Relaxed surfaces of Au21Pt2Ag12Pd (P-3m1)

Miller indices refer to the conventional cell with roughly a = 5.8 Å, c = 21.3 Å. A slab's termination, or an adsorbate's site, needn't be the most stable one. Unless it was free, the lattice is the bulk crystal's, which may come from another functional.

A (0001) slab with H added as an adsorbate (Ag12Au21HPdPt2), relaxed in RPBE with the first 28 atoms held:
37
Lattice="5.9041 0 0 -2.9521 5.1131 0 0 0 33.7915" pbc="T T F"
Au 0 3.409 5.915
Au 1.473 0.85 5.958
Au 4.431 0.85 5.958
Au 2.952 3.412 5.958
Pt 0 0 8.409
Au 2.952 0.001 8.413
Au 1.477 2.556 8.413
Au 4.427 2.556 8.413
Ag 0 1.693 10.797
Au 2.952 1.704 10.845
Ag -1.486 4.267 10.797
Ag 1.486 4.267 10.797
Ag 1.469 0.848 13.236
Ag 4.435 0.848 13.236
Au 0 3.409 13.206
Ag 2.952 3.416 13.236
Pd 0 0 15.646
Au 2.952 0 15.646
Au -1.476 2.557 15.646
Au 1.476 2.557 15.646
Ag 0 1.697 18.055
Au 2.952 1.704 18.086
Ag -1.483 4.265 18.055
Ag 1.483 4.265 18.055
Au 0 3.409 20.446
Ag 1.466 0.846 20.494
Ag 4.438 0.846 20.494
Ag 2.952 3.42 20.494
Au -1.472 2.555 22.858
Au 1.478 2.555 22.858
Au 0.003 5.11 22.858
Pt -2.949 5.111 22.955
Au 2.957 1.701 25.304
Au 0.005 1.666 25.379
Au -1.5 4.275 25.38
Au 1.512 4.275 25.379
H 0.006 3.405 26.166

A (0001) slab with H added as an adsorbate (Ag12Au21HPdPt2), relaxed in RPBE with the first 28 atoms held:
37
Lattice="5.9041 0 0 -2.9521 5.1131 0 0 0 33.7915" pbc="T T F"
Au 0 3.409 5.915
Au 1.473 0.85 5.958
Au 4.431 0.85 5.958
Au 2.952 3.412 5.958
Pt 0 0 8.409
Au 2.952 0.001 8.413
Au 1.477 2.556 8.413
Au 4.427 2.556 8.413
Ag 0 1.693 10.797
Au 2.952 1.704 10.845
Ag -1.486 4.267 10.797
Ag 1.486 4.267 10.797
Ag 1.469 0.848 13.236
Ag 4.435 0.848 13.236
Au 0 3.409 13.206
Ag 2.952 3.416 13.236
Pd 0 0 15.646
Au 2.952 0 15.646
Au -1.476 2.557 15.646
Au 1.476 2.557 15.646
Ag 0 1.697 18.055
Au 2.952 1.704 18.086
Ag -1.483 4.265 18.055
Ag 1.483 4.265 18.055
Au 0 3.409 20.446
Ag 1.466 0.846 20.494
Ag 4.438 0.846 20.494
Ag 2.952 3.42 20.494
Au -1.473 2.558 22.837
Pt 0.011 0.006 22.907
Au 2.956 0.006 22.901
Au 1.483 2.557 22.901
Au 1.47 4.258 25.324
Au 0.014 1.678 25.394
Au -1.492 4.286 25.394
Au 2.908 1.679 25.482
H -1.47 2.56 26.199

A (0001) slab with H added as an adsorbate (Ag12Au21HPdPt2), relaxed in RPBE with the first 28 atoms held:
37
Lattice="5.9041 0 0 -2.9521 5.1131 0 0 0 33.7915" pbc="T T F"
Au 0 3.409 5.915
Au 1.473 0.85 5.958
Au 4.431 0.85 5.958
Au 2.952 3.412 5.958
Pt 0 0 8.409
Au 2.952 0.001 8.413
Au 1.477 2.556 8.413
Au 4.427 2.556 8.413
Ag 0 1.693 10.797
Au 2.952 1.704 10.845
Ag -1.486 4.267 10.797
Ag 1.486 4.267 10.797
Ag 1.469 0.848 13.236
Ag 4.435 0.848 13.236
Au 0 3.409 13.206
Ag 2.952 3.416 13.236
Pd 0 0 15.646
Au 2.952 0 15.646
Au -1.476 2.557 15.646
Au 1.476 2.557 15.646
Ag 0 1.697 18.055
Au 2.952 1.704 18.086
Ag -1.483 4.265 18.055
Ag 1.483 4.265 18.055
Au 0 3.409 20.446
Ag 1.466 0.846 20.494
Ag 4.438 0.846 20.494
Ag 2.952 3.42 20.494
Pt 0 0.001 22.897
Au 2.952 0.017 22.902
Au 1.485 2.553 22.894
Au 4.419 2.553 22.894
Au 0 1.694 25.322
Au -1.481 4.258 25.326
Au 1.481 4.258 25.326
Au 2.952 1.698 25.493
H 2.952 1.729 27.094
